Relaxed structures from a DFT study of interstitial H in amorphous In-Ga-Zn oxide (In:Ga:Zn = 2:3:1)

They can include metastable forms and reference structures, such as a clean host or a free molecule. Learned potentials proposed many of the starting structures, and made any amorphous part.

A periodic cell (Ga36HIn24O102Zn12, charge +1), relaxed in r2SCAN:
175
Lattice="13.1329 0 0 0 13.1329 0 0 0 13.1329" pbc="T T T"
O 3.949 2.058 0.261
O 9.598 3.729 0.266
Ga 5.044 9.29 0.359
Ga 9.979 1.875 0.461
In 7.449 3.651 0.538
In 7.525 7.141 0.543
O 12.511 9.098 0.506
O 0.475 0.023 0.639
O 10.278 11.532 0.639
Ga 3.927 12.257 0.561
Ga 12.823 1.618 0.888
O 3.653 5.125 0.942
O 11.812 5.299 0.891
Ga 7.106 13.122 0.863
In 8.287 10.285 1.013
Zn 2.754 6.819 1.143
O 8.229 1.486 1.171
In 12.576 7.244 1.185
O 6.569 8.857 1.36
O 2.048 10.675 1.383
O 4.852 10.916 1.351
O 0.868 2.921 1.558
O 9.303 6.68 1.594
O 11.175 0.994 1.675
Ga 10.019 4.94 1.734
O 3.831 8.392 1.673
O 5.85 3.188 1.884
O 3.306 0.078 2.002
Ga 4.422 1.648 2.003
O 6.176 6.315 2.142
O 7.502 11.82 2.123
Ga 11.058 12.238 2.146
O 1.01 6.246 2.187
O 5.948 0.646 2.431
O 8.338 4.231 2.51
Zn 12.983 4.536 2.482
In 1.315 12.388 2.452
Ga 2.934 9.716 2.664
O 9.365 9.793 2.732
In 4.621 4.703 2.763
O 12.538 11.287 2.764
Zn 5.405 7.954 2.914
Zn 9.864 7.995 3.029
In 7.265 2.233 3.199
O 3.5 2.788 3.156
O 11.886 8.015 3.231
In 5.637 11.723 3.215
O 11.114 4.818 3.286
Ga 1.691 2.481 3.4
O 1.456 8.846 3.48
O 9.895 12.398 3.588
O 0.84 0.915 3.683
In 7.579 5.847 3.675
Ga 1.706 7.003 3.727
O 3.414 6.301 3.781
Ga 12.835 9.679 3.758
O 4.131 10.276 3.901
O 0.938 3.994 4.031
Ga 8.807 10.87 4.107
O 8.925 2.111 4.332
O 5.833 4.897 4.434
O 8.792 7.316 4.47
O 6.978 10.636 4.521
O 1.846 11.776 4.493
Ga 10.106 0.785 4.586
Zn 11.945 6.582 4.553
O 5.639 7.857 4.833
O 11.476 2.077 4.915
In 10.233 3.791 4.939
O 4.714 12.675 4.888
O 6.153 2.381 5.032
O 0.714 6.514 5.174
Ga 3.451 11.405 5.381
Ga 1.353 0.194 5.451
O 8.359 4.718 5.479
O 12.632 10.04 5.504
In 4.482 1.415 5.617
In 4.544 6.121 5.601
Ga 5.978 9.495 5.595
O 2.432 1.758 5.72
Ga 1.186 4.774 5.651
O 9.677 10.513 5.699
O 11.122 5.61 5.932
Ga 6.766 3.849 6.01
Zn 9.295 6.383 6.102
O 10.348 0.102 6.294
In 11.506 11.499 6.313
H 2.408 7.467 6.43
O 2.861 4.764 6.457
O 4.416 10.169 6.455
O 13.036 0.278 6.592
Zn 8.863 9.173 6.645
Ga 11.493 1.614 6.717
O 0.275 3.738 6.91
O 3.265 7.396 6.894
O 5.758 5.106 6.963
O 2.574 12.286 6.958
O 6.996 9.284 7.132
O 10.469 3.345 7.181
Zn 1.828 2.637 7.337
O 7.481 2.654 7.441
O 9.457 7.643 7.494
O 4.755 1.302 7.704
Ga 3.634 9.105 7.66
In 11.974 4.956 7.792
O 0.566 6.365 8.011
Zn 1.369 11.163 8.035
O 1.869 9.31 8.09
Ga 8.973 3.414 8.247
O 12.542 11.472 8.332
In 2.567 5.643 8.376
O 11.569 1.342 8.498
Ga 6.256 1.858 8.607
O 8.313 5.086 8.614
Ga 12.983 0.188 8.665
O 1.382 1.367 8.811
Ga 0.81 8.004 8.824
In 3.419 0.158 8.857
In 6.255 5.49 8.909
Ga 6.633 8.968 8.892
Ga 9.029 6.74 9.022
O 4.771 8.909 9.062
O 2.442 3.702 9.246
O 10.857 5.904 9.216
O 5.796 3.495 9.433
O 7.194 7.306 9.438
O 4.317 6.039 9.491
O 12.49 8.706 9.645
O 4.708 11.84 9.775
O 2.009 11.988 9.781
O 7.011 0.664 9.866
O 9.282 2.699 9.928
O 7.551 10.129 10.027
Ga 4.104 3.461 10.09
O 1.936 7.037 10.085
Zn 12.165 10.666 10.082
Ga 1.074 2.71 10.152
O 12.518 3.528 10.169
Ga 11.448 7.314 10.226
O 9.712 7.85 10.404
O 12.508 0.203 10.54
O 4.132 1.611 10.455
In 11.177 1.838 10.488
In 3.918 7.855 10.664
Ga 3.432 10.991 10.826
Ga 8.068 1.73 10.92
Ga 8.95 9.391 11.011
In 6.363 11.681 11.007
O 2.558 9.414 11.137
O 10.358 10.643 11.082
Ga 1.089 6.48 11.607
O 12.35 6.521 11.603
O 4.028 4.248 11.72
In 1.036 12.927 11.721
O 1.468 1.97 11.763
O 5.061 10.103 11.83
O 0.01 10.973 11.765
O 9.589 1.013 11.865
Ga 5.082 1.586 12.023
Zn 9.659 12.229 11.996
O 6.782 2.41 12.059
In 12.166 4.417 12.137
O 1.136 4.743 12.142
O 2.884 12.081 12.246
O 4.756 7.349 12.467
O 7.806 11.908 12.528
O 11.757 2.401 12.677
O 6.786 5.406 12.697
Ga 4.934 5.514 12.691
O 8.532 8.821 12.699
In 1.285 9.682 12.811
Zn 11.538 10.445 12.815
O 5.523 13.078 12.813
O 1.511 7.557 13.007
In 2.437 3.423 13.069

A periodic cell (Ga36HIn24O102Zn12, charge +1), relaxed in HSE06:
175
Lattice="13.1329 0 0 0 13.1329 0 0 0 13.1329" pbc="T T T"
O 9.561 3.711 0.244
O 3.96 2.068 0.251
Ga 5.031 9.293 0.366
Ga 9.959 1.87 0.454
In 7.423 3.641 0.525
O 12.504 9.09 0.529
O 0.476 0.048 0.646
In 7.523 7.134 0.555
O 10.271 11.512 0.649
Ga 3.929 12.269 0.562
Ga 12.803 1.63 0.892
O 3.66 5.131 0.936
O 11.796 5.353 0.87
Ga 7.095 13.116 0.862
In 8.277 10.27 1.018
Zn 2.747 6.818 1.124
O 8.214 1.471 1.157
In 12.587 7.253 1.226
O 6.56 8.851 1.335
O 2.011 10.688 1.391
O 4.801 10.908 1.375
O 0.846 2.937 1.553
O 9.279 6.643 1.606
O 11.157 0.981 1.654
Ga 9.995 4.898 1.698
O 3.82 8.398 1.669
O 5.84 3.181 1.88
O 3.298 0.096 1.989
Ga 4.421 1.659 1.997
O 6.178 6.32 2.141
O 7.464 11.797 2.098
Ga 11.04 12.245 2.147
O 1.004 6.268 2.221
O 5.939 0.647 2.438
O 8.293 4.198 2.482
Zn 12.937 4.547 2.514
In 1.319 12.421 2.454
Ga 2.952 9.751 2.643
O 9.331 9.768 2.737
In 4.628 4.705 2.755
O 12.536 11.325 2.776
Zn 5.387 7.935 2.919
Zn 9.865 7.972 3.025
O 3.482 2.819 3.11
In 7.249 2.232 3.196
O 11.066 4.586 3.182
In 5.635 11.727 3.223
Ga 1.68 2.524 3.349
O 11.895 8.052 3.282
O 1.472 8.876 3.471
In 7.588 5.813 3.642
O 9.876 12.377 3.593
O 0.87 0.95 3.686
Ga 1.751 7.039 3.722
Ga 12.865 9.727 3.743
O 3.445 6.316 3.772
O 4.122 10.302 3.905
O 0.956 4.029 4.034
Ga 8.812 10.842 4.125
O 8.892 2.074 4.337
O 5.84 4.909 4.419
O 8.773 7.283 4.437
O 6.98 10.653 4.534
O 1.838 11.807 4.501
Ga 10.061 0.749 4.615
Zn 12.079 6.872 4.801
O 5.625 7.885 4.84
O 11.438 2.029 4.931
In 10.239 3.759 4.902
O 4.715 12.675 4.891
O 6.13 2.401 5.028
O 0.838 6.579 5.231
Ga 1.357 0.228 5.448
Ga 3.443 11.419 5.387
O 8.387 4.69 5.452
O 12.606 10.008 5.498
Ga 1.244 4.796 5.644
In 4.572 6.134 5.595
Ga 5.967 9.516 5.6
In 4.507 1.392 5.655
O 9.685 10.49 5.713
O 2.469 1.748 5.758
O 11.169 5.642 5.868
Ga 6.786 3.849 6.002
Zn 9.31 6.368 6.051
O 10.35 0.057 6.31
In 11.511 11.469 6.335
H 2.422 7.437 6.418
O 2.905 4.785 6.46
O 4.401 10.17 6.452
O 13.044 0.285 6.598
Ga 11.479 1.578 6.721
Zn 8.833 9.184 6.68
O 0.316 3.784 6.902
O 5.812 5.138 6.937
O 3.277 7.396 6.885
O 2.587 12.281 6.974
O 6.975 9.32 7.147
O 10.483 3.366 7.162
Zn 1.814 2.626 7.346
O 7.494 2.662 7.438
O 9.433 7.618 7.457
O 4.785 1.26 7.72
In 11.979 4.969 7.736
Ga 3.632 9.095 7.651
O 0.579 6.369 8.017
O 1.874 9.306 8.099
Zn 1.387 11.163 8.054
Ga 8.99 3.419 8.243
O 12.55 11.48 8.339
In 2.57 5.636 8.373
O 11.568 1.345 8.502
Ga 6.277 1.858 8.605
Ga 12.985 0.197 8.672
O 8.305 5.068 8.652
O 1.383 1.364 8.819
Ga 0.82 8.001 8.829
In 3.441 0.138 8.864
In 6.245 5.483 8.895
Ga 6.615 8.962 8.898
Ga 9.017 6.73 8.994
O 10.861 5.911 9.143
O 4.756 8.913 9.068
O 2.439 3.703 9.253
O 5.77 3.497 9.398
O 7.184 7.296 9.402
O 4.312 6.051 9.47
O 12.482 8.692 9.625
O 4.715 11.837 9.806
O 2.027 11.991 9.791
O 7.032 0.673 9.856
O 9.3 2.684 9.916
O 7.545 10.1 10.045
Ga 4.098 3.446 10.089
O 1.934 7.041 10.094
Zn 12.163 10.647 10.085
Ga 1.078 2.697 10.159
O 12.53 3.51 10.208
Ga 11.443 7.291 10.188
O 9.708 7.832 10.377
O 12.528 0.227 10.546
O 4.141 1.604 10.454
In 11.187 1.847 10.494
In 3.898 7.853 10.652
Ga 8.085 1.726 10.914
Ga 3.428 10.996 10.851
Ga 8.954 9.363 11.018
In 6.365 11.649 11.016
O 10.352 10.623 11.088
O 2.565 9.417 11.175
O 12.353 6.487 11.541
Ga 1.078 6.486 11.608
O 4.033 4.248 11.71
In 1.033 12.93 11.738
O 1.482 1.972 11.769
O 0.004 10.97 11.773
O 9.599 1.004 11.857
O 5.058 10.12 11.854
Ga 5.089 1.579 12.018
O 6.786 2.406 12.042
Zn 9.648 12.213 12.007
In 12.199 4.418 12.159
O 1.151 4.759 12.173
O 2.876 12.092 12.257
O 4.721 7.345 12.447
O 7.795 11.9 12.522
O 11.745 2.423 12.692
O 6.773 5.412 12.713
Ga 4.925 5.52 12.68
O 8.543 8.806 12.71
In 1.27 9.683 12.826
Zn 11.527 10.425 12.818
O 5.52 13.079 12.825
O 1.478 7.559 13.015
In 2.449 3.422 13.06

A periodic cell (Ga36HIn24O102Zn12, charge -1), relaxed in r2SCAN:
175
Lattice="13.1329 0 0 0 13.1329 0 0 0 13.1329" pbc="T T T"
In 2.353 3.409 0.11
O 9.523 3.715 0.278
O 3.82 1.964 0.366
O 12.513 9.021 0.445
Ga 9.931 1.882 0.487
Ga 5.048 9.565 0.463
Ga 3.949 12.498 0.493
O 0.397 0.015 0.634
In 7.427 3.697 0.602
In 7.474 7.219 0.629
O 10.305 11.502 0.611
O 11.557 5.481 0.706
Ga 12.783 1.648 0.831
Ga 7.074 0.014 0.896
Zn 3.048 6.97 0.888
O 3.631 5.117 0.967
In 8.312 10.316 0.997
O 8.204 1.492 1.214
O 2.118 10.699 1.229
In 12.629 7.186 1.251
O 6.573 8.982 1.338
O 4.96 11.208 1.299
O 0.714 2.986 1.46
O 3.84 8.582 1.606
O 11.157 0.976 1.65
Ga 9.986 4.917 1.705
O 9.112 6.619 1.849
O 5.788 3.197 1.883
O 3.279 0.093 2.048
Ga 4.397 1.667 2.102
Ga 11.071 12.231 2.112
O 0.915 5.979 2.174
O 6.105 6.418 2.181
O 7.569 11.86 2.167
In 1.327 12.363 2.354
O 5.942 0.668 2.489
O 8.251 4.205 2.576
Zn 12.997 4.351 2.654
Ga 2.809 9.822 2.736
O 9.33 9.752 2.721
O 12.535 11.23 2.707
In 4.603 4.733 2.808
Zn 5.205 8.004 2.995
O 11.097 4.397 3.085
Zn 9.885 7.98 3.137
O 1.36 8.656 3.141
In 7.274 2.26 3.232
O 11.841 7.957 3.151
In 5.668 11.74 3.228
O 3.515 2.803 3.257
Ga 1.698 6.862 3.581
Ga 12.838 9.574 3.568
O 9.952 12.355 3.589
In 7.561 5.945 3.684
O 3.481 6.398 3.708
O 4.36 10.066 3.815
O 1.002 0.724 3.851
Ga 8.777 10.887 4.048
O 1.967 11.106 3.977
Ga 1.922 2.32 4.058
O 0.959 3.835 4.193
O 8.926 2.019 4.386
O 5.857 4.912 4.455
Ga 10.137 0.709 4.637
O 8.734 7.441 4.63
O 6.978 10.7 4.567
O 4.568 12.613 4.833
In 10.27 3.748 4.871
O 5.721 7.819 4.86
O 11.474 2.013 4.986
O 6.149 2.347 5.069
O 0.798 6.551 5.129
Zn 12.145 7.368 5.201
Ga 3.354 11.265 5.227
H 12.84 11.942 5.232
O 8.414 4.697 5.432
O 12.372 9.381 5.368
Ga 5.876 9.524 5.538
Ga 0.917 13.018 5.516
O 9.601 10.398 5.641
In 4.534 1.306 5.731
Ga 1.213 4.849 5.693
In 4.536 6.17 5.656
O 2.531 1.811 5.778
O 11.241 5.739 5.839
Ga 6.788 3.845 5.991
Zn 9.37 6.281 6.123
In 11.436 11.157 6.247
Zn 8.645 8.889 6.268
O 10.489 13.085 6.297
O 2.925 4.82 6.364
O 4.31 10.15 6.422
O 2.207 12.114 6.519
Ga 11.401 1.589 6.813
O 0.079 0.853 6.871
O 0.338 3.862 7.001
O 5.802 5.066 6.964
O 6.921 9.292 7.084
O 10.496 3.376 7.174
O 3.667 7.232 7.246
Zn 1.453 2.339 7.287
O 7.529 2.635 7.444
O 9.503 7.664 7.426
Ga 3.686 8.976 7.65
In 11.972 5.039 7.745
O 4.8 1.169 7.791
O 0.55 6.424 7.982
Zn 1.427 11.159 8.031
O 1.921 9.316 8.055
O 12.57 11.512 8.231
Ga 8.993 3.438 8.266
In 2.612 5.68 8.274
O 8.359 5.138 8.542
O 11.353 1.229 8.6
Ga 6.287 1.874 8.634
Ga 12.923 0.239 8.741
Ga 0.863 8.033 8.785
In 6.306 5.519 8.872
Ga 6.648 9.037 8.868
O 1.399 1.411 9.031
Ga 9.059 6.807 8.969
In 3.443 0.363 9.203
O 10.857 5.95 9.18
O 4.794 9.024 9.155
O 5.88 3.51 9.435
O 2.45 3.864 9.383
O 7.217 7.355 9.39
O 12.52 8.761 9.575
O 4.385 5.79 9.716
O 2.072 11.976 9.699
O 4.739 11.915 9.82
O 7.064 0.691 9.896
O 9.281 2.791 9.978
O 2.012 7.056 10.032
O 7.556 10.171 10.049
Zn 12.184 10.713 10.041
Ga 4.171 3.739 10.09
O 12.51 3.528 10.21
Ga 11.492 7.357 10.171
Ga 1.141 2.87 10.287
O 9.752 7.902 10.36
O 4.16 1.804 10.501
O 12.46 0.138 10.586
In 11.168 1.866 10.555
In 3.962 7.829 10.642
Ga 3.498 10.975 10.841
Ga 8.065 1.807 10.952
Ga 8.956 9.406 11.013
In 6.394 11.795 11.023
O 10.369 10.665 11.069
O 2.607 9.412 11.16
Ga 1.161 6.45 11.545
O 12.453 6.513 11.457
O 0.047 10.945 11.733
In 1.021 12.924 11.739
O 9.551 1.019 11.886
O 1.41 1.963 11.854
O 4.299 3.948 11.91
O 5.089 10.168 11.865
O 1.212 4.685 12.022
Zn 9.663 12.239 11.994
Ga 5.046 1.905 12.109
O 6.821 2.536 12.083
In 12.18 4.463 12.149
O 2.951 12.232 12.148
O 4.558 7.191 12.48
O 7.805 11.914 12.571
O 11.675 2.432 12.657
Ga 4.977 5.424 12.728
O 8.588 8.805 12.711
O 5.569 0.152 12.781
O 6.823 5.478 12.761
In 1.284 9.608 12.797
Zn 11.558 10.396 12.782
O 1.507 7.478 13.013

A periodic cell (Ga36HIn24O102Zn12, charge -1), relaxed in HSE06:
175
Lattice="13.1329 0 0 0 13.1329 0 0 0 13.1329" pbc="T T T"
In 2.351 3.402 0.109
O 9.518 3.705 0.298
O 3.84 2.001 0.363
O 12.507 8.986 0.404
Ga 9.921 1.875 0.486
Ga 5.05 9.586 0.48
Ga 3.957 12.517 0.482
O 0.4 0.033 0.64
In 7.434 3.7 0.608
In 7.486 7.227 0.642
O 10.301 11.492 0.617
O 11.562 5.486 0.705
Ga 12.765 1.651 0.837
Zn 3.072 6.985 0.847
Ga 7.065 0.022 0.898
O 3.65 5.124 0.966
In 8.304 10.32 0.994
O 8.196 1.49 1.213
O 2.084 10.688 1.226
In 12.615 7.188 1.272
O 6.584 8.991 1.3
O 4.926 11.219 1.321
O 0.69 3.005 1.427
O 11.145 0.965 1.643
O 3.847 8.59 1.608
Ga 9.996 4.914 1.703
O 9.121 6.61 1.838
O 5.803 3.207 1.891
O 3.263 0.12 2.016
Ga 4.397 1.677 2.096
O 7.541 11.857 2.149
Ga 11.053 12.228 2.119
O 0.892 5.998 2.197
O 6.121 6.437 2.196
In 1.33 12.375 2.343
O 5.932 0.678 2.501
O 8.254 4.201 2.582
Zn 13.007 4.346 2.671
Ga 2.801 9.834 2.725
O 9.297 9.753 2.723
O 12.526 11.239 2.702
In 4.607 4.736 2.807
Zn 5.161 7.969 3.022
O 11.092 4.383 3.089
Zn 9.871 7.984 3.129
In 7.259 2.263 3.233
O 3.507 2.825 3.222
O 11.837 7.988 3.153
O 1.365 8.668 3.162
In 5.663 11.747 3.231
Ga 1.709 6.875 3.582
Ga 12.848 9.597 3.579
O 9.932 12.347 3.595
In 7.563 5.925 3.676
O 3.49 6.407 3.705
O 4.335 10.092 3.816
O 1.034 0.726 3.863
O 1.95 11.123 3.959
Ga 1.96 2.317 4.084
Ga 8.769 10.875 4.06
O 0.975 3.819 4.202
O 8.902 1.997 4.381
O 5.852 4.928 4.451
O 8.713 7.426 4.611
O 6.968 10.714 4.574
Ga 10.104 0.69 4.657
O 4.565 12.614 4.834
In 10.246 3.719 4.851
O 5.685 7.846 4.885
O 11.438 1.993 4.988
O 6.138 2.361 5.073
O 0.814 6.546 5.125
Zn 12.172 7.379 5.188
Ga 3.343 11.266 5.21
H 12.779 11.944 5.184
O 8.421 4.682 5.427
O 12.375 9.407 5.373
Ga 0.876 12.981 5.494
Ga 5.864 9.545 5.552
O 9.602 10.392 5.649
Ga 1.233 4.848 5.688
In 4.543 6.177 5.666
In 4.568 1.28 5.762
O 2.597 1.855 5.788
O 11.251 5.754 5.821
Ga 6.795 3.847 5.995
Zn 9.385 6.285 6.086
Zn 8.631 8.897 6.293
In 11.425 11.155 6.264
O 10.477 13.074 6.313
O 2.936 4.842 6.367
O 4.291 10.155 6.423
O 2.174 12.096 6.484
Ga 11.396 1.581 6.814
O 0.077 0.845 6.851
O 0.353 3.873 6.999
O 5.834 5.09 6.952
O 6.91 9.323 7.097
O 10.498 3.376 7.165
O 3.665 7.232 7.25
Zn 1.448 2.325 7.262
O 7.533 2.639 7.45
O 9.47 7.642 7.416
Ga 3.684 8.973 7.649
In 11.979 5.055 7.699
O 4.823 1.133 7.809
O 0.564 6.424 7.979
Zn 1.442 11.158 8.029
O 1.923 9.311 8.068
O 12.575 11.516 8.231
Ga 9.004 3.435 8.269
In 2.61 5.679 8.273
O 11.377 1.239 8.601
Ga 6.299 1.87 8.641
O 8.355 5.115 8.595
Ga 12.936 0.243 8.737
Ga 0.865 8.027 8.787
In 6.303 5.51 8.867
Ga 6.642 9.027 8.873
O 1.413 1.405 9.011
Ga 9.053 6.79 8.962
O 10.869 5.952 9.132
In 3.466 0.362 9.233
O 4.789 9.012 9.16
O 5.86 3.509 9.409
O 2.448 3.874 9.395
O 7.21 7.343 9.369
O 12.517 8.739 9.577
O 4.382 5.79 9.696
O 2.099 11.979 9.688
O 4.751 11.917 9.846
O 7.075 0.698 9.901
O 9.298 2.764 9.969
O 2.004 7.053 10.04
Zn 12.183 10.695 10.04
Ga 4.168 3.748 10.089
O 7.556 10.145 10.064
O 12.527 3.507 10.249
Ga 11.491 7.329 10.162
Ga 1.15 2.848 10.274
O 9.751 7.877 10.354
O 4.168 1.811 10.506
O 12.484 0.155 10.582
In 11.181 1.867 10.557
In 3.942 7.818 10.629
Ga 3.501 10.979 10.858
Ga 8.081 1.802 10.957
Ga 8.966 9.382 11.016
In 6.403 11.77 11.025
O 10.367 10.653 11.066
O 2.62 9.414 11.176
O 12.453 6.473 11.432
Ga 1.153 6.449 11.552
O 0.047 10.949 11.735
O 1.433 1.959 11.845
In 1.016 12.927 11.754
O 9.56 1.012 11.887
O 4.324 3.956 11.9
O 5.086 10.2 11.89
Zn 9.654 12.227 11.998
Ga 5.061 1.928 12.107
O 6.84 2.545 12.082
O 1.227 4.696 12.054
In 12.218 4.444 12.178
O 2.942 12.239 12.152
O 4.551 7.178 12.45
O 7.796 11.917 12.566
O 11.666 2.43 12.661
Ga 4.988 5.424 12.729
O 8.611 8.806 12.72
O 5.568 0.171 12.796
O 6.828 5.487 12.795
In 1.274 9.602 12.789
Zn 11.551 10.385 12.785
O 1.509 7.481 13.009

A periodic cell (Ga36HIn24O102Zn12, charge -1), relaxed in r2SCAN:
175
Lattice="13.1329 0 0 0 13.1329 0 0 0 13.1329" pbc="T T T"
In 2.418 3.41 0.018
O 9.507 3.71 0.221
O 3.835 1.927 0.34
O 12.535 8.947 0.286
Ga 5.046 9.266 0.307
Ga 9.946 1.891 0.465
In 7.509 7.15 0.51
Ga 4.003 12.314 0.526
O 0.454 0.099 0.608
In 7.399 3.668 0.553
O 10.316 11.515 0.662
Ga 12.801 1.703 0.846
O 11.7 5.367 0.774
Ga 7.113 -0.001 0.859
In 8.268 10.276 0.945
O 3.644 5.128 0.971
O 8.223 1.461 1.204
Zn 2.699 6.786 1.167
In 12.491 7.231 1.285
O 6.557 8.859 1.314
O 1.9 10.647 1.356
O 4.693 10.85 1.381
O 0.799 3.013 1.468
O 11.171 1.01 1.639
O 3.824 8.367 1.614
Ga 10.007 4.86 1.672
O 9.12 6.552 1.74
O 5.779 3.166 1.867
Ga 4.403 1.632 2.07
O 6.134 6.289 2.096
O 7.397 11.764 2.065
O 3.346 13.12 2.066
O 1.012 6.245 2.18
Ga 11.042 12.292 2.162
In 1.316 12.45 2.329
O 5.939 0.644 2.483
O 8.259 4.148 2.51
Zn 13.001 4.466 2.528
Ga 2.994 9.765 2.519
O 9.232 9.708 2.681
In 4.603 4.699 2.807
O 12.548 11.406 2.821
Zn 5.342 7.894 2.88
O 11.108 4.315 3.047
O 11.666 7.621 3.118
Zn 9.805 7.946 3.079
In 7.256 2.245 3.202
O 3.527 2.763 3.25
In 5.552 11.75 3.212
O 1.512 8.879 3.437
O 9.799 12.382 3.541
In 7.599 5.849 3.608
O 3.448 6.351 3.737
Ga 1.729 7.037 3.718
O 0.948 0.809 3.759
Ga 1.833 2.407 3.886
O 4.036 10.309 3.904
Ga 0.187 10.125 3.981
Ga 8.752 10.838 4.036
O 0.977 3.972 4.09
O 8.895 2.057 4.345
O 5.857 4.945 4.439
O 6.914 10.737 4.538
O 1.497 11.439 4.543
O 8.669 7.381 4.59
Ga 10.013 0.686 4.651
O 5.614 7.923 4.772
O 4.486 12.693 4.833
In 10.308 3.698 4.853
Zn 12.073 7.163 4.931
O 11.44 1.911 4.955
O 6.119 2.385 5.038
O 0.791 6.595 5.191
O 12.295 9.292 5.262
H 11.394 9.695 5.331
O 8.414 4.648 5.381
Ga 3.345 11.322 5.385
Ga 1.234 0.036 5.509
In 4.553 6.189 5.635
Ga 5.921 9.539 5.572
O 9.669 10.31 5.55
In 4.471 1.404 5.68
O 2.4 1.756 5.666
Ga 1.246 4.871 5.665
O 11.21 5.633 5.789
Ga 6.795 3.849 5.982
Zn 9.34 6.208 6.09
Zn 8.7 8.805 6.198
O 2.946 4.794 6.348
O 10.106 0.13 6.393
O 4.384 10.177 6.475
O 0.019 0.673 6.752
Ga 11.351 1.522 6.785
O 2.432 12.291 6.788
O 0.31 3.848 6.897
O 5.824 5.09 6.952
O 6.989 9.242 7.061
Zn 1.312 2.293 7.206
O 10.508 3.345 7.16
O 3.662 7.234 7.209
O 7.522 2.641 7.421
O 9.536 7.586 7.372
In 10.007 11.435 7.521
O 4.793 1.261 7.735
In 11.974 5.022 7.71
Ga 3.717 8.969 7.654
O 0.571 6.376 7.976
O 1.944 9.324 8.004
Zn 1.465 11.179 8.123
Ga 9.005 3.412 8.236
In 2.65 5.663 8.268
O 12.729 11.539 8.439
O 8.383 5.113 8.514
O 11.42 1.234 8.579
Ga 6.29 1.89 8.617
Ga 0.884 8.02 8.72
Ga 12.949 0.209 8.769
Ga 6.692 8.998 8.849
O 1.398 1.41 8.933
In 6.333 5.507 8.875
Ga 9.101 6.778 8.942
In 3.463 0.35 9.072
O 4.844 8.997 9.136
O 10.889 5.923 9.175
O 2.494 3.858 9.377
O 7.269 7.329 9.373
O 5.905 3.511 9.459
O 12.584 8.723 9.597
O 4.414 5.811 9.71
O 7.08 0.679 9.847
O 4.782 11.948 9.803
O 2.14 12.037 9.797
O 9.285 2.767 9.953
O 2.038 7.058 9.982
O 7.593 10.144 10.016
Ga 4.199 3.728 10.125
Zn 12.179 10.668 10.068
Ga 1.164 2.842 10.208
O 12.552 3.543 10.166
Ga 11.528 7.339 10.156
O 9.789 7.887 10.33
O 4.179 1.772 10.481
In 11.189 1.898 10.537
O 12.502 0.259 10.64
In 3.971 7.821 10.629
Ga 3.545 11.016 10.838
Ga 8.082 1.768 10.929
Ga 9.01 9.399 10.973
In 6.456 11.748 10.964
O 2.663 9.439 11.101
O 10.409 10.64 11.133
Ga 1.177 6.483 11.51
O 12.46 6.509 11.476
In 1.071 12.949 11.722
O 1.485 1.991 11.788
O 0.054 10.995 11.765
O 9.582 1.024 11.874
O 4.261 4.047 11.921
O 5.137 10.215 11.86
O 1.24 4.738 12.048
Zn 9.726 12.244 12.003
Ga 5.045 1.748 12.09
O 6.803 2.408 12.091
In 12.245 4.464 12.114
O 2.917 12.101 12.255
O 4.859 7.375 12.433
O 7.853 11.93 12.519
O 11.708 2.471 12.659
O 6.812 5.418 12.677
O 8.56 8.788 12.654
In 1.309 9.622 12.718
O 5.549 0.021 12.834
Ga 4.959 5.534 12.755
Zn 11.595 10.439 12.85
O 1.701 7.542 12.874
